Relaxed structures: amorphous SiO2/HfO2 with an oxide layer of 50% Ce and 50% Yb

Each slab has the added oxide between SiO2 below and HfO2 above. Learned potentials melted, quenched and relaxed it. DFT then relaxed only its middle, for up to 12 steps.

A slab (Ce4Hf24O110Si24Yb4), relaxed in r2SCAN:
166
Lattice="10.5 0 0 0 10.5 0 0 0 30" pbc="T T F"
O 4.485 0.013 5.065
O 4.401 7.62 5.128
O 4.502 2.638 5.611
O 2.312 8.982 5.705
Si 3.951 9.093 5.664
O 3.802 5.15 5.807
Si 5.057 1.201 6.062
O 6.688 1.162 6.227
O 2.048 3.235 6.439
Si 4.222 6.594 6.408
Si 3.596 3.694 6.455
O 0.42 6.954 6.842
Si 1.615 8.083 6.914
O 8.996 0.065 7.114
O 10.227 4.294 7.065
O 4.698 9.013 7.128
O 5.656 6.439 7.151
O 8.428 6.353 7.34
O 2.917 7.122 7.323
Si 7.608 0.792 7.543
Si 0.862 3.185 7.54
O 4.47 0.941 7.579
Si 9.959 5.845 7.581
O 0.477 1.61 7.722
O 0.916 9.347 7.715
Si 10.395 0.1 7.976
O 4.059 3.789 8.003
Si 6.963 6.134 8.043
O 6.933 4.547 8.333
Si 5.059 10.08 8.275
O 8.03 2.126 8.414
O 6.671 10.283 8.442
O 1.39 3.783 8.966
Si 7.202 3.231 9.213
O 10.154 5.803 9.172
O 7.053 7.004 9.413
Si 4.308 3.254 9.484
O 10.108 0.05 9.561
O 5.778 2.601 9.629
O 4.498 9.736 9.784
O 3.234 2.143 9.936
Si 0.811 4.962 9.912
O 1.936 6.043 10.25
O 8.119 3.484 10.492
O 4.232 4.499 10.529
Si 7.569 7.13 10.971
Si 10.272 0.466 11.116
O 8.725 8.269 11.234
O 2.801 8.351 11.191
O 0.993 1.569 11.277
O 0.1 4.344 11.251
Si 3.943 9.508 11.327
Si 2.565 1.836 11.371
O 8.454 5.848 11.416
Si 8.954 4.37 11.504
Si 2.075 6.974 11.574
O 8.93 1.023 11.736
O 3.36 0.49 11.857
O 6.314 7.174 11.914
O 0.276 9.686 11.977
Si 3.811 4.543 12.089
O 0.603 7.178 12.227
O 2.79 3.224 12.296
Si 9.924 8.358 12.355
O 3.048 5.974 12.477
O 4.776 9.169 12.677
O 8.858 3.778 12.988
O 5.059 4.593 13.075
Yb 8.067 1.768 13.415
O 5.917 1.936 13.358
Yb 5.377 6.899 13.737
O 9.32 8.399 13.852
Ce 0.417 3.999 14.026
Yb 4.59 0.34 14.057
O 2.609 1.103 14.36
O 10.086 2.166 14.651
Hf 5.658 3.423 14.741
O 1.391 6.019 14.954
O 6.326 5.434 15.12
O 8.019 0.499 15.226
O 6.395 8.276 15.217
O 7.636 3.177 15.358
O 9.491 5.512 15.363
O 3.892 6.894 15.373
O 3.906 3.822 15.459
O 5.43 1.569 15.821
O 1.386 3.52 15.767
Ce 8.436 8.927 15.807
Si 0.204 6.411 16.007
Ce 1.82 1.252 16.142
O 4.011 10.024 16.125
Hf 2.785 5.115 16.315
Hf 8.904 1.923 16.37
Hf 7.733 5.133 16.457
O 10.381 7.896 16.531
O 10.272 0.381 16.688
Si 4.897 0.612 17.014
Ce 4.967 7.779 16.952
O 8.03 6.901 17.277
O 0.804 5.709 17.386
O 9.012 3.89 17.579
O 6.37 4.127 17.743
O 3.903 6.002 17.661
O 5.995 10.213 17.82
O 3.911 1.508 17.932
O 8.313 1.443 18.231
O 0.638 2.3 18.19
O 2.786 3.894 18.174
O 1.832 0.162 18.327
O 8.631 9.432 18.276
Hf 0.259 4.273 18.738
Hf 10.24 0.385 18.825
O 5.848 6.57 18.945
Yb 9.475 7.582 18.853
O 3.921 8.54 18.863
Hf 4.724 4.702 19.014
Hf 7.55 3.208 19.171
Hf 2.519 2.12 19.287
Hf 7.151 10.399 19.541
O 0.49 9.026 19.841
Hf 2.492 9.463 19.798
O 6.393 1.731 19.911
O 10.171 5.86 19.936
O 9.338 3.283 20.076
O 1.391 3.762 20.34
O 8.936 0.177 20.442
O 6.279 4.155 20.397
O 3.76 5.785 20.409
Hf 4.968 7.472 20.407
O 3.913 3.114 20.494
O 0.927 1.183 20.57
O 3.348 0.544 20.692
O 6.453 8.895 20.715
O 8.959 7.908 21.127
O 3.221 8.299 21.35
Hf 10.498 2.768 21.653
Hf 2.805 4.547 21.747
Hf 5.547 2.6 21.763
Hf 10.138 6.328 21.976
O 5.922 6.684 22.022
Hf 9.983 9.724 21.958
O 6.212 0.702 22.124
O 1.667 6.072 22.269
Hf 2.571 0.981 22.504
O 9.719 1.238 22.646
O 9.761 4.406 22.55
Hf 7.433 8.024 22.585
O 1.819 2.909 22.676
O 7.241 3.112 22.842
O 4.453 4.533 22.778
O 1.286 10.036 22.807
O 0.199 7.947 23.055
Hf 2.29 8.105 23.059
O 8.375 9.703 23.203
O 4.287 1.724 23.328
O 8.497 6.446 23.291
Hf 5.327 10.289 23.741
Hf 8.009 1.362 23.762
Hf 5.094 6.246 23.801
O 3.407 9.837 23.759
O 5.892 8.317 23.911
Hf 8.133 4.489 23.976
O 3.34 6.978 24.303
O 6.479 5.247 24.775
O 6.567 0.67 24.931
O 8.731 2.833 24.881

A slab (Ce4Hf24O110Si24Yb4), relaxed in r2SCAN:
166
Lattice="10.5 0 0 0 10.5 0 0 0 29" pbc="T T F"
O 0.985 2.749 5.062
O 1.237 5.369 5.188
O 4.037 5.784 5.26
O 2.121 0.061 5.436
O 10.129 0.573 5.437
O 2.299 7.861 5.414
O 9.185 4.072 5.644
O 6.572 4.59 5.747
Si 2.515 6.272 5.737
O 8.583 8.67 5.741
Si 1.067 1.28 5.771
O 7.373 2.01 5.824
Si 0.334 4.105 5.759
O 6.233 7.219 5.808
Si 5.492 5.781 6.074
Si 7.741 3.559 6.275
Si 1.964 9.177 6.311
Si 9.562 9.841 6.349
O 6.373 9.893 6.281
Si 7.108 8.425 6.44
Si 7.122 0.737 6.839
O 0.416 9.106 6.861
O 1.441 1.63 7.34
O 8.574 0.166 7.366
O 0.587 4.054 7.36
O 2.531 6.176 7.354
O 5.068 5.57 7.634
O 2.905 9.26 7.637
O 7.752 3.458 7.931
O 3.155 3.699 7.904
O 7.347 8.009 8
O 6.284 1.317 8.095
Si 1.657 3.068 8.076
Si 3.575 5.255 8.188
Si 7.198 2.418 9.019
Si 2.766 9.649 9.202
O 3.09 0.728 9.431
O 0.899 2.827 9.535
Si 7.899 8.227 9.514
O 3.492 5.392 9.784
O 9.247 9.085 9.763
O 8.566 2.022 9.898
O 3.996 8.836 9.918
O 1.32 9.388 9.869
O 6.198 3.242 9.981
O 9.407 4.47 10.063
O 8.167 6.763 10.116
Si 9.956 2.961 10.327
O 6.691 8.947 10.297
Si 3.728 1.213 10.844
O 3.67 2.822 10.766
Si 10.481 9.37 10.817
O 5.199 0.47 10.95
Si 5.241 9.326 10.852
Si 8.664 5.531 11.008
Si 3.425 4.392 11.071
Si 6.213 3.782 11.507
O 7.313 4.951 11.713
O 10.198 0.13 11.786
O 4.872 4.723 11.85
O 0.212 8.133 11.839
O 10.145 2.676 11.896
O 2.105 4.681 11.879
O 2.954 0.644 12.13
O 9.603 5.897 12.244
O 5.052 8.617 12.298
O 6.416 2.577 12.523
Yb 8.404 1.521 12.843
Si 10.048 7.253 13.013
Yb 1.139 1.283 13.103
Yb 5.246 6.633 13.269
O 8.696 7.904 13.662
O 7.513 10.318 13.723
Hf 1.703 4.846 13.848
O 3.498 5.746 13.958
O 0.65 6.801 14.098
Ce 4.189 9.958 14.103
O 2.105 2.927 14.194
O 8.024 3.096 14.373
O 10.048 1.756 14.508
O 2.309 0.133 14.641
Si 8.212 9.175 14.625
O 10.31 4.452 14.659
O 4.636 1.394 14.932
Ce 5.899 3.291 14.948
O 5.88 5.452 14.89
O 4.458 7.917 14.869
Si 9.465 3.147 15.139
O 9.554 9.696 15.354
O 7.206 8.589 15.777
O 2.023 5.309 15.883
Yb 2.751 1.896 15.967
Hf 4.015 6.107 15.998
O 4.197 3.946 16.416
Ce 0.145 6.117 16.376
O 9.296 3.401 16.718
O 6.489 2.768 16.926
O 0.642 8.13 17.141
Hf 10.341 9.959 17.127
O 1.548 0.524 17.222
O 3.057 7.158 17.377
O 8.661 6.481 17.47
O 5.6 6.644 17.558
Hf 7.199 7.942 17.645
O 4.626 1.119 17.762
O 9 1.045 17.962
O 2.377 2.803 18.043
Hf 8.01 2.872 18.244
Hf 4.661 3.103 18.21
O 8.867 8.962 18.201
O 0.702 5.401 18.526
O 6.213 4.115 19.016
Ce 2.053 7.914 18.975
O 6.604 9.533 18.982
Hf 1.883 0.929 19.194
O 8.936 4.179 19.339
O 3.693 4.666 19.282
O 0.296 10.17 19.328
Hf 5.362 5.91 19.442
Hf 9.167 6.065 19.416
O 3.268 9.87 19.392
Hf 5.05 0.219 19.453
Hf 1.776 4.052 19.466
Hf 8.574 10.446 19.519
O 7.24 1.577 19.801
O 7.26 6.916 19.765
O 0.639 2.391 19.94
O 3.819 1.957 19.973
O 3.91 7.243 19.992
O 0.138 7.329 20.019
O 1.998 0.669 21.549
O 5.506 0.672 21.546
O 9.008 0.672 21.542
O 5.505 5.926 21.546
O 1.995 5.921 21.55
O 9.002 5.925 21.553
O 2 3.193 21.748
O 5.503 3.197 21.739
O 9.001 3.199 21.74
O 2.01 8.446 21.745
O 5.51 8.449 21.737
O 9.013 8.447 21.745
Hf 0.249 2.079 22.032
Hf 3.753 2.081 22.034
Hf 7.254 2.081 22.028
Hf 0.259 7.329 22.039
Hf 3.759 7.332 22.032
Hf 7.259 7.332 22.033
Hf 2.001 4.664 23.134
Hf 5.504 4.666 23.128
Hf 9.002 4.665 23.134
Hf 2.01 9.914 23.134
Hf 5.512 9.914 23.129
Hf 9.012 9.917 23.13
O 0.254 0.703 23.503
O 3.756 0.705 23.502
O 7.263 0.705 23.497
O 0.253 5.954 23.511
O 3.752 5.956 23.5
O 7.25 5.957 23.506
O 0.247 3.512 23.561
O 3.755 3.516 23.559
O 7.251 3.515 23.556
O 0.264 8.762 23.566
O 3.765 8.764 23.56
O 7.259 8.765 23.558

A slab (Ce4Hf24O110Si24Yb4), relaxed in r2SCAN:
166
Lattice="10.5 0 0 0 10.5 0 0 0 29" pbc="T T F"
O 3.092 10.142 5.037
O 5.09 1.649 5.055
O 2.459 2.173 5.07
O 7.808 2.2 5.319
O 2.63 7.328 5.344
Si 3.602 1.123 5.54
O 10.441 2.784 5.635
O 6.095 4.151 5.581
O 2.141 4.635 5.728
O 9.418 0.23 5.798
Si 6.279 2.517 5.771
O 0.182 6.115 5.79
Si 3.26 8.761 5.887
Si 1.507 3.139 5.967
Si 9.194 1.832 6.096
Si 1.749 6.162 6.12
O 4.846 8.746 6.111
O 8.343 5.433 6.227
O 9.32 8.074 6.354
O 6.265 6.781 6.527
Si 6.777 5.261 6.572
O 7.219 9.412 6.649
Si 9.443 6.507 6.726
Si 8.832 9.543 6.75
Si 6.088 8.315 7.017
O 3.617 1.126 7.171
O 6.202 2.205 7.37
O 2.619 8.9 7.365
O 1.699 2.822 7.562
O 8.988 1.961 7.721
O 1.749 6.509 7.728
O 6.53 4.688 8.071
Si 3.077 2.262 8.198
O 9.324 9.931 8.249
O 4.138 3.494 8.298
Si 5.746 3.326 8.448
O 9.465 6.393 8.357
Si 2.61 7.685 8.44
O 5.972 8.357 8.65
O 3.969 6.852 8.753
Si 9.06 0.869 8.896
O 7.569 0.749 9.504
O 2.89 1.501 9.593
O 9.999 4.096 9.734
Si 5.021 7.651 9.736
O 2.002 8.425 9.722
Si 9.764 5.723 9.849
O 10.077 1.433 10.042
O 6.005 2.977 9.995
Si 6.919 1.732 10.569
Yb 2.803 10.136 10.573
O 4.489 8.816 10.728
Si 9.736 2.865 10.773
O 8.444 5.846 10.806
O 0.497 6.329 10.766
O 5.625 6.619 10.825
O 8.109 2.719 11.115
O 5.941 0.847 11.445
Ce 6.738 4.994 11.697
O 10.361 3.142 12.21
Si 1.264 6.69 12.165
O 2.864 6.796 12.359
O 2.384 9.907 12.593
Yb 4.725 7.858 12.758
O 0.581 7.972 12.953
Si 5.955 0.643 13.079
O 1.014 5.43 13.246
O 7.89 4.166 13.371
O 6.135 6.156 13.396
O 5.36 9.712 13.423
O 7.467 0.833 13.537
O 5.148 2.013 13.484
Si 1.186 9.427 13.525
Hf 9.867 4.358 13.719
O 10.414 10.351 13.738
O 3.938 4.343 13.883
Si 4.617 3.058 14.587
Hf 2.728 5.783 14.632
Yb 9.012 0.934 14.754
O 8.978 5.973 14.802
O 3.712 7.607 14.819
O 10.103 3.001 15.118
Hf 7.032 5.243 15.082
O 1.659 9.145 15.126
O 3.531 2.214 15.432
O 5.867 3.546 15.562
O 1.008 6.583 15.619
Ce 9.85 7.824 15.784
Si 3.091 8.729 15.86
O 8.583 9.675 15.934
O 3.982 10.098 16.038
O 6.345 6.592 16.22
O 2.955 5.13 16.394
O 7.995 1.866 16.519
Si 3.618 1.103 16.574
O 7.92 4.47 16.873
Hf 9.576 3.144 17.039
O 2.214 1.156 17.321
O 2.923 8.1 17.343
O 4.936 1.496 17.536
Hf 6.652 2.916 17.631
Ce 7.143 9.774 17.572
Yb 1.702 6.214 17.701
O 8.21 7.802 17.685
O 0.211 7.886 17.835
O 0.167 4.598 17.908
O 10.251 1.501 18.058
O 5.569 4.619 18.13
O 5.687 8.198 18.128
Hf 6.69 6.384 18.173
O 7.044 1.183 18.849
O 8.46 3.207 18.978
Hf 1.668 1.328 19.202
O 3.087 6.13 19.341
O 8.566 9.745 19.323
Hf 9.502 7.911 19.374
O 3.204 2.749 19.529
O 8.354 6.147 19.461
Ce 4.018 8.265 19.473
O 3.196 10.476 19.484
Hf 4.854 1.196 19.66
Hf 9.111 1.172 19.674
Hf 4.278 4.56 19.668
Hf 9.742 4.691 19.695
O 5.587 6.384 20.044
O 5.712 3.003 20.134
O 0.346 6.421 20.083
O 5.618 9.903 20.145
O 0.438 10.393 20.07
O 0.347 2.861 20.15
O 4.448 1.22 21.734
O 9.699 1.225 21.722
O 4.444 4.715 21.736
O 9.694 4.721 21.723
O 4.445 8.211 21.736
O 9.696 8.223 21.724
O 1.728 1.22 21.918
O 6.976 1.218 21.928
O 1.724 4.724 21.921
O 6.971 4.715 21.936
O 1.726 8.223 21.92
O 6.974 8.217 21.931
Hf 0.61 2.971 22.202
Hf 5.859 2.965 22.223
Hf 0.609 6.472 22.204
Hf 5.859 6.466 22.222
Hf 0.611 9.972 22.204
Hf 5.863 9.967 22.218
Hf 3.194 1.218 23.315
Hf 8.452 1.219 23.313
Hf 3.193 4.72 23.317
Hf 8.451 4.716 23.315
Hf 3.193 8.219 23.317
Hf 8.45 8.218 23.314
O 2.047 2.971 23.731
O 4.489 2.966 23.695
O 7.304 2.965 23.748
O 9.747 2.971 23.68
O 2.047 6.473 23.736
O 4.49 6.464 23.695
O 7.305 6.47 23.744
O 9.745 6.47 23.681
O 2.046 9.97 23.739
O 4.489 9.968 23.686
O 7.303 9.97 23.744
O 9.745 9.974 23.679

A slab (Ce4Hf24O110Si24Yb4), relaxed in r2SCAN:
166
Lattice="10.5 0 0 0 10.5 0 0 0 29" pbc="T T F"
O 4.387 8.602 5.073
O 2.157 7.042 5.213
O 7.006 9.18 5.238
O 1.742 9.541 5.291
O 4.971 0.527 5.484
O 9.665 8.575 5.501
Si 2.89 8.423 5.649
Si 5.517 9.542 5.79
O 5.868 2.868 5.928
O 10.315 5.756 5.893
O 10.125 0.453 6.021
O 2.182 4.626 5.953
O 7.888 6.806 5.997
O 8.047 4.34 6.098
Si 8.16 8.385 6.072
Si 0.329 9.527 6.111
O 3.144 2.26 6.236
Si 1.388 6 6.191
Si 4.702 1.822 6.395
O 0.4 2.81 6.412
Si 8.85 5.644 6.562
Si 1.938 3.24 6.716
Si 7.188 3.207 6.82
Si 9.874 1.693 6.993
O 8.286 2.009 6.975
O 3.113 8.473 7.266
O 5.635 9.435 7.403
O 0.643 9.047 7.649
O 1.496 6.551 7.722
O 8.072 8.752 7.666
O 4.987 1.571 7.987
O 8.966 5.626 8.185
Si 1.843 8.073 8.19
O 1.97 3.516 8.301
O 6.578 3.609 8.289
O 10.328 1.296 8.478
Si 6.776 9.222 8.53
Si 5.489 2.681 9.096
Si 0.77 2.603 9.173
O 10.043 3.591 9.52
O 6.2 8.051 9.512
O 7.272 10.414 9.525
O 4.221 3.438 9.718
Si 9.376 5.076 9.654
O 1.987 8.359 9.721
O 0.054 5.975 10.332
O 6.133 2.004 10.434
O 1.766 2.244 10.429
O 8.138 5.089 10.687
Si 3.041 3.288 10.833
Si 6.567 0.506 10.882
O 2.428 4.782 10.853
Si 5.461 8.325 10.924
O 4.036 7.629 11.077
O 5.293 9.961 11.102
Si 2.536 8.255 11.229
Si 1.201 5.652 11.43
O 1.698 7.091 11.956
O 2.507 9.637 11.978
O 3.613 2.676 12.226
O 6.361 7.835 12.168
O 7.203 0.628 12.351
Ce 7.572 5.896 12.608
O 0.651 4.837 12.716
Yb 2.919 0.765 13.098
O 5.615 5.077 13.137
Ce 5.906 2.698 13.564
Yb 6.446 9.466 13.776
O 4.852 0.775 13.947
O 7.974 4.366 14.021
O 7.994 7.642 14.076
Si 1.001 5.48 14.197
O 10.46 6.725 14.207
O 2.547 5.8 14.412
Yb 4.486 6.414 14.474
O 4.817 8.484 14.808
O 2.139 0.099 14.909
Si 9.346 7.578 15.013
O 0.527 4.363 15.251
O 9.847 9.056 15.321
O 6.078 3.06 15.469
O 7.086 10.284 15.549
O 5.835 5.973 16.076
Yb 3.755 9.847 16.124
Ce 7.603 4.738 16.186
Hf 0.734 10.133 16.314
O 1.272 2.022 16.415
O 8.982 6.742 16.357
O 2.041 8.453 16.431
Si 0.523 3.447 16.552
O 9.376 0.521 16.923
Si 7.915 10.302 16.883
O 9.441 3.35 16.957
O 4.18 0.918 17.819
O 7.717 8.927 17.817
O 1.898 0.04 17.905
O 1.276 4.001 17.89
O 7.208 0.85 18
O 4.072 8.802 18.027
O 3.641 6.24 18.073
Ce 5.585 7.189 18.09
O 7.211 3.435 18.153
O 7.507 6.075 18.174
O 0.508 6.4 18.204
O 3.994 3.403 18.266
Hf 2.093 7.628 18.277
O 0.121 8.915 18.264
Hf 2.318 2.098 18.368
Hf 8.972 2.043 18.534
Hf 9.242 7.324 18.46
Hf 5.592 2.17 18.578
O 0.378 1.757 18.95
Hf 3.794 4.833 19.711
Hf 0.615 4.894 19.691
Hf 3.95 10.054 19.671
Hf 0.633 10.341 19.697
O 9.06 0.445 19.837
Hf 7.42 4.753 19.769
O 5.6 5.814 19.795
Hf 7.364 9.869 19.776
O 9.246 5.778 19.863
O 5.659 0.668 19.964
O 2.198 8.748 20.031
O 2.472 0.858 20.086
O 8.989 3.293 20.114
O 2.173 3.447 20.145
O 2.169 6.026 20.063
O 5.692 8.595 20.069
O 5.693 3.345 20.212
O 8.796 8.384 20.158
O 0.395 4.491 21.799
O 3.895 4.491 21.801
O 7.397 4.488 21.8
O 0.403 9.742 21.795
O 3.902 9.737 21.796
O 7.396 9.74 21.798
O 0.396 1.965 21.993
O 3.898 1.963 21.986
O 7.394 1.962 21.991
O 0.392 7.214 21.994
O 3.896 7.212 21.997
O 7.4 7.21 21.988
Hf 2.147 3.08 22.279
Hf 5.645 3.082 22.281
Hf 9.144 3.08 22.281
Hf 2.145 8.328 22.279
Hf 5.649 8.328 22.28
Hf 9.145 8.33 22.279
Hf 0.397 0.493 23.379
Hf 3.898 0.492 23.378
Hf 7.395 0.495 23.382
Hf 0.391 5.743 23.384
Hf 3.893 5.742 23.386
Hf 7.396 5.744 23.383
O 9.15 9.703 23.747
O 2.15 1.639 23.803
O 5.644 1.643 23.809
O 9.144 1.643 23.808
O 2.143 4.447 23.755
O 5.643 4.45 23.756
O 9.144 4.45 23.755
O 2.14 6.889 23.809
O 5.649 6.891 23.807
O 9.142 6.895 23.814
O 2.15 9.697 23.75
O 5.649 9.7 23.752

A slab (Ce4Hf24O110Si24Yb4), relaxed in r2SCAN:
166
Lattice="10.5 0 0 0 10.5 0 0 0 29" pbc="T T F"
O 1.002 2.716 5.102
O 2.278 7.878 5.124
O 2.104 0.169 5.165
O 9.487 4.816 5.22
O 1.642 5.239 5.231
O 3.65 2.209 5.367
O 10.461 9.365 5.427
Si 0.465 4.179 5.644
Si 2.14 1.703 5.717
Si 1.547 9.244 5.706
O 4.192 6.049 5.809
Si 2.596 6.413 5.829
O 9.032 7.354 5.81
O 7.857 9.764 5.773
O 6.905 5.936 5.867
O 5.622 3.816 5.966
O 6.033 1.217 6.139
Si 8.516 5.862 6.081
Si 9.152 8.893 6.238
Si 4.952 2.414 6.315
Si 5.515 5.344 6.482
Si 6.982 0.121 6.841
O 0.287 3.91 7.235
O 1.738 9.137 7.309
O 2.01 1.713 7.353
O 2.138 6.531 7.384
O 8.753 5.523 7.645
O 6.092 9.52 7.671
O 8.085 0.843 7.825
O 4.447 2.524 7.866
O 9.304 9.105 7.874
O 5.449 5.414 8.118
O 3.814 0.083 8.233
Si 2.284 7.912 8.206
Si 9.769 4.477 8.335
Si 3.244 1.565 8.395
O 3.886 8.082 8.455
Si 4.805 9.402 8.642
O 8.637 3.247 8.726
Si 8.888 10.327 8.854
O 1.542 8.015 9.611
O 10.264 5.066 9.744
Si 5.913 5.204 9.662
O 9.858 0.754 9.781
O 2.869 1.96 9.884
Si 7.614 2.76 9.892
O 6.245 3.608 9.924
O 8.074 9.488 10.029
O 5.377 9.602 10.146
O 6.986 1.262 10.248
O 7.276 5.878 10.179
O 4.59 5.652 10.518
Si 6.752 10.208 10.735
Si 1.941 8.614 11.081
O 2.221 10.22 11.052
Si 9.813 1.604 11.231
O 8.705 2.873 11.192
Si 2.289 1.331 11.254
O 0.826 2.05 11.44
Ce 9.015 5.543 11.521
O 3.303 7.824 11.525
Si 3.97 6.382 11.806
O 0.66 8.323 11.967
Yb 9.284 9.053 12.201
O 8.153 7.224 12.305
O 6.906 9.879 12.282
O 9.286 0.712 12.453
O 3.172 1.794 12.488
O 2.842 5.401 12.482
O 5.205 6.572 12.888
O 0.141 5.524 13.013
O 5.836 3.932 13.337
Si 1.632 5.513 13.607
Yb 6.807 8.204 13.913
Ce 7.477 1.746 14.001
Si 5.625 5.388 14.001
Ce 3.845 2.98 14.149
O 9.213 8.574 14.186
O 8.363 3.453 14.468
O 1.876 4.175 14.546
O 5.294 1.541 14.637
O 1.843 6.79 14.598
O 6.765 6.144 14.853
O 4.348 5.172 14.981
O 7.02 10.152 14.973
O 4.913 8.505 15.1
Ce 10.178 7.33 15.567
Yb 5.012 10.371 15.94
O 9.075 5.544 15.984
Yb 3.646 6.992 15.966
O 0.241 2.538 16.088
O 8.175 1.57 16.166
O 8.095 8.036 16.325
O 2.713 0.009 16.357
O 3.3 2.547 16.386
O 10.39 9.706 16.395
Hf 9.07 3.413 16.601
Hf 1.661 3.804 16.627
Hf 8.274 10.093 16.606
Hf 7.312 6.256 16.912
Si 1.414 9.705 16.946
O 1.9 8.159 17.021
O 2.448 5.615 17.245
O 5.389 6.697 17.385
O 6.439 10.007 17.448
O 7.272 4.316 17.569
O 0.05 4.492 17.697
Hf 2.912 1.384 17.979
O 10.254 7.149 18.14
O 1.305 0.03 18.387
O 4.571 0.696 18.576
O 1.929 3.018 18.558
O 8.977 2.723 18.72
Hf 1.745 6.742 18.67
O 7.579 7.035 18.817
O 8.513 10.354 18.758
O 3.511 7.356 19.227
Hf 6.396 0.103 19.326
Hf 5.433 7.026 19.403
Hf 0.116 3.67 19.507
Hf 7.358 3.739 19.541
Hf 10.207 0.041 19.722
Hf 9.287 6.925 19.835
O 6.476 1.972 20.037
O 8.943 4.971 19.999
O 5.991 5.223 20.09
O 0.872 5.547 20.09
O 5.974 8.845 20.118
O 0.471 1.78 20.223
O 0.169 8.689 20.174
O 7.525 0.078 21.743
O 7.528 3.585 21.745
O 7.526 7.077 21.749
O 2.278 0.082 21.755
O 2.281 3.58 21.761
O 2.278 7.075 21.755
O 4.998 0.071 21.943
O 10.254 0.081 21.944
O 10.255 3.577 21.949
O 5.002 7.071 21.949
O 10.253 7.079 21.943
O 5.004 3.574 21.952
Hf 0.872 1.829 22.243
Hf 6.115 1.823 22.227
Hf 0.872 5.328 22.24
Hf 6.121 5.324 22.237
Hf 0.869 8.828 22.234
Hf 6.116 8.823 22.232
Hf 3.534 0.07 23.34
Hf 8.781 0.077 23.328
Hf 3.537 3.571 23.345
Hf 8.782 3.577 23.332
Hf 3.534 7.069 23.34
Hf 8.784 7.078 23.331
O 2.242 1.822 23.718
O 7.49 1.83 23.694
O 2.242 5.33 23.717
O 7.492 5.329 23.711
O 2.242 8.827 23.706
O 7.49 8.834 23.701
O 4.686 1.817 23.762
O 9.93 1.826 23.764
O 4.686 5.319 23.767
O 9.931 5.33 23.758
O 4.685 8.82 23.765
O 9.931 8.828 23.757
